Relaxed structures: Ni(001) on InTaO4(010) (wolframite structure)

The metal film is strained to fit the substrate, and the learned potential PET-MAD placed it. DFT then relaxed the substrate's upper half and the film's two nearest planes, with the rest of the film rigid.

The interface (12 In, 52 Ni, 48 O and 12 Ta atoms), relaxed in r2SCAN+rVV10:
124
Lattice="-5.1548 0 0 0.3284 -14.4893 0 0 0 28.5079" pbc="T T F"
O -1.965 -13.233 5.5
O -0.061 -10.913 5.501
O -2.074 -8.403 5.5
O -0.171 -6.083 5.501
O -2.184 -3.574 5.5
O -0.28 -1.253 5.501
In -3.645 -9.658 6.025
In -3.754 -4.828 6.025
In -3.864 0.001 6.025
Ta -1.013 -12.073 6.626
Ta -1.123 -7.243 6.626
Ta -1.232 -2.413 6.626
O -4.584 -13.135 7.151
O -2.598 -11.011 7.151
O -4.694 -8.306 7.151
O -2.707 -6.182 7.151
O -4.803 -3.476 7.151
O -2.816 -1.352 7.151
O -1.972 -13.117 8.291
O -0.057 -11.031 8.292
O -2.081 -8.287 8.291
O -0.166 -6.201 8.292
O -2.19 -3.458 8.291
O -0.276 -1.371 8.292
Ta -3.592 -12.075 8.741
Ta -3.701 -7.245 8.741
Ta -3.811 -2.415 8.741
In -1.07 -9.66 9.555
In -1.179 -4.83 9.555
In -1.289 0 9.555
O -4.344 -13.327 9.925
O -2.841 -10.822 9.925
O -4.453 -8.497 9.925
O -2.951 -5.992 9.925
O -4.563 -3.668 9.925
O -3.06 -1.162 9.925
O -1.764 -13.329 11.292
O -0.259 -10.833 11.278
O -1.883 -8.488 11.279
O -0.378 -5.992 11.293
O -1.985 -3.663 11.297
O -0.485 -1.169 11.298
In -3.648 -9.66 11.612
In -3.757 -4.827 11.631
In -3.867 -0.005 11.631
Ta -1.006 -12.079 12.49
Ta -1.137 -7.241 12.491
Ta -1.235 -2.416 12.51
O -4.522 -13.115 12.909
O -2.636 -11.02 12.873
O -4.663 -8.302 12.875
O -2.776 -6.207 12.911
O -4.755 -3.462 12.903
O -2.87 -1.371 12.904
O -1.923 -13.112 14.1
O -0.09 -11 14.084
O -2.055 -8.324 14.086
O -0.221 -6.212 14.102
O -2.159 -3.489 14.109
O -0.312 -1.345 14.11
Ta -3.575 -12.035 14.439
Ta -3.725 -7.291 14.442
Ta -3.813 -2.418 14.465
In -1.074 -9.664 15.427
In -0.946 -14.46 15.455
In -1.199 -4.864 15.455
O -4.274 -13.186 15.745
O -2.873 -10.827 15.693
O -4.431 -8.496 15.696
O -3.027 -6.139 15.748
O -4.566 -3.589 15.72
O -3.061 -1.248 15.721
Ni -3.892 -12.667 17.572
Ni -2.716 -10.386 17.581
Ni -4.595 -8.947 17.581
Ni -3.42 -6.669 17.571
Ni -4.429 -3.67 17.625
Ni -3.212 -1.174 17.625
Ni -1.741 -13.479 17.828
Ni -0.57 -11.234 17.794
Ni -1.586 -8.101 17.795
Ni -0.415 -5.855 17.828
Ni -2.302 -4.566 17.843
Ni -1.243 -2.423 17.824
Ni -0.183 -0.28 17.845
Ni -3.371 -14.137 19.502
Ni -0.186 -12.96 19.51
Ni -2.247 -11.9 19.474
Ni -4.202 -10.749 19.481
Ni -1.079 -9.668 19.484
Ni -3.11 -8.588 19.481
Ni 0.09 -7.435 19.475
Ni -1.971 -6.376 19.509
Ni -3.941 -5.198 19.501
Ni -0.782 -4.081 19.528
Ni -2.833 -2.97 19.485
Ni -4.807 -1.876 19.486
Ni -1.704 -0.766 19.528
Ni -1.783 -13.569 21.289
Ni -3.791 -12.454 21.289
Ni -0.644 -11.34 21.289
Ni -2.652 -10.225 21.289
Ni -4.66 -9.111 21.289
Ni -1.513 -7.996 21.289
Ni -3.521 -6.882 21.289
Ni -0.374 -5.767 21.289
Ni -2.382 -4.652 21.289
Ni -4.39 -3.538 21.289
Ni -1.243 -2.423 21.289
Ni -3.251 -1.309 21.289
Ni -0.104 -0.194 21.289
Ni -3.357 -14.126 23.022
Ni -0.21 -13.012 23.022
Ni -2.218 -11.897 23.022
Ni -4.226 -10.782 23.022
Ni -1.079 -9.668 23.022
Ni -3.087 -8.553 23.022
Ni 0.06 -7.439 23.022
Ni -1.948 -6.324 23.022
Ni -3.956 -5.21 23.022
Ni -0.809 -4.095 23.022
Ni -2.816 -2.981 23.022
Ni -4.824 -1.866 23.022
Ni -1.677 -0.751 23.022

The substrate's slab alone (12 In, 48 O and 12 Ta atoms), relaxed in r2SCAN+rVV10:
72
Lattice="-5.1548 0 0 0.3284 -14.4893 0 0 0 28.5079" pbc="T T F"
O -1.965 -13.233 5.5
O -0.061 -10.913 5.501
O -2.074 -8.403 5.5
O -0.171 -6.083 5.501
O -2.184 -3.574 5.5
O -0.28 -1.253 5.501
In -3.645 -9.658 6.025
In -3.754 -4.828 6.025
In -3.864 0.001 6.025
Ta -1.013 -12.073 6.626
Ta -1.123 -7.243 6.626
Ta -1.232 -2.413 6.626
O -4.584 -13.135 7.151
O -2.598 -11.011 7.151
O -4.694 -8.306 7.151
O -2.707 -6.182 7.151
O -4.803 -3.476 7.151
O -2.816 -1.352 7.151
O -1.972 -13.117 8.291
O -0.057 -11.031 8.292
O -2.081 -8.287 8.291
O -0.166 -6.201 8.292
O -2.19 -3.458 8.291
O -0.276 -1.371 8.292
Ta -3.592 -12.075 8.741
Ta -3.701 -7.245 8.741
Ta -3.811 -2.415 8.741
In -1.07 -9.66 9.555
In -1.179 -4.83 9.555
In -1.289 0 9.555
O -4.344 -13.327 9.925
O -2.841 -10.822 9.925
O -4.453 -8.497 9.925
O -2.951 -5.992 9.925
O -4.563 -3.668 9.925
O -3.06 -1.162 9.925
O -1.767 -13.326 11.269
O -0.263 -10.824 11.269
O -1.877 -8.496 11.269
O -0.372 -5.994 11.269
O -1.986 -3.667 11.269
O -0.482 -1.164 11.269
In -3.647 -9.66 11.653
In -3.757 -4.83 11.653
In -3.866 -0.001 11.653
Ta -1.015 -12.075 12.454
Ta -1.124 -7.245 12.454
Ta -1.234 -2.415 12.454
O -4.552 -13.118 12.91
O -2.632 -11.032 12.911
O -4.662 -8.288 12.91
O -2.742 -6.202 12.911
O -4.771 -3.458 12.91
O -2.851 -1.372 12.911
O -2.01 -13.138 14.045
O -0.02 -11.012 14.045
O -2.119 -8.308 14.045
O -0.129 -6.182 14.045
O -2.229 -3.479 14.045
O -0.239 -1.352 14.045
Ta -3.592 -12.075 14.574
Ta -3.702 -7.245 14.574
Ta -3.811 -2.415 14.574
In -1.07 -9.66 15.172
In -1.179 -4.83 15.172
In -1.288 -0.001 15.172
O -4.545 -13.234 15.699
O -2.64 -10.915 15.699
O -4.654 -8.405 15.699
O -2.749 -6.086 15.699
O -4.764 -3.575 15.699
O -2.859 -1.256 15.699

The strained film alone (52 Ni atoms), relaxed in r2SCAN+rVV10:
52
Lattice="-5.1548 0 0 0.3284 -14.4893 0 0 0 28.5079" pbc="T T F"
Ni -0.663 -14.247 17.856
Ni -2.671 -13.133 17.856
Ni -4.678 -12.018 17.856
Ni -1.531 -10.904 17.856
Ni -3.539 -9.789 17.856
Ni -0.392 -8.674 17.856
Ni -2.4 -7.56 17.856
Ni -4.408 -6.445 17.856
Ni -1.261 -5.331 17.856
Ni -3.269 -4.216 17.856
Ni -0.122 -3.102 17.856
Ni -2.13 -1.987 17.856
Ni -4.138 -0.872 17.856
Ni -4.244 -13.69 19.576
Ni -1.097 -12.576 19.576
Ni -3.105 -11.461 19.576
Ni 0.042 -10.346 19.576
Ni -1.966 -9.232 19.576
Ni -3.974 -8.117 19.576
Ni -0.827 -7.003 19.576
Ni -2.834 -5.888 19.576
Ni -4.842 -4.774 19.576
Ni -1.695 -3.659 19.576
Ni -3.703 -2.544 19.576
Ni -0.556 -1.43 19.576
Ni -2.564 -0.315 19.576
Ni -0.663 -14.248 21.378
Ni -2.671 -13.133 21.378
Ni -4.679 -12.019 21.378
Ni -1.532 -10.904 21.378
Ni -3.539 -9.79 21.378
Ni -0.392 -8.675 21.378
Ni -2.4 -7.561 21.378
Ni -4.408 -6.446 21.378
Ni -1.261 -5.332 21.378
Ni -3.269 -4.217 21.378
Ni -0.122 -3.102 21.378
Ni -2.13 -1.988 21.378
Ni -4.138 -0.873 21.378
Ni -4.244 -13.691 23.111
Ni -1.097 -12.576 23.111
Ni -3.105 -11.462 23.111
Ni 0.042 -10.347 23.111
Ni -1.966 -9.232 23.111
Ni -3.974 -8.118 23.111
Ni -0.827 -7.003 23.111
Ni -2.835 -5.889 23.111
Ni -4.843 -4.774 23.111
Ni -1.696 -3.66 23.111
Ni -3.704 -2.545 23.111
Ni -0.557 -1.431 23.111
Ni -2.565 -0.316 23.111
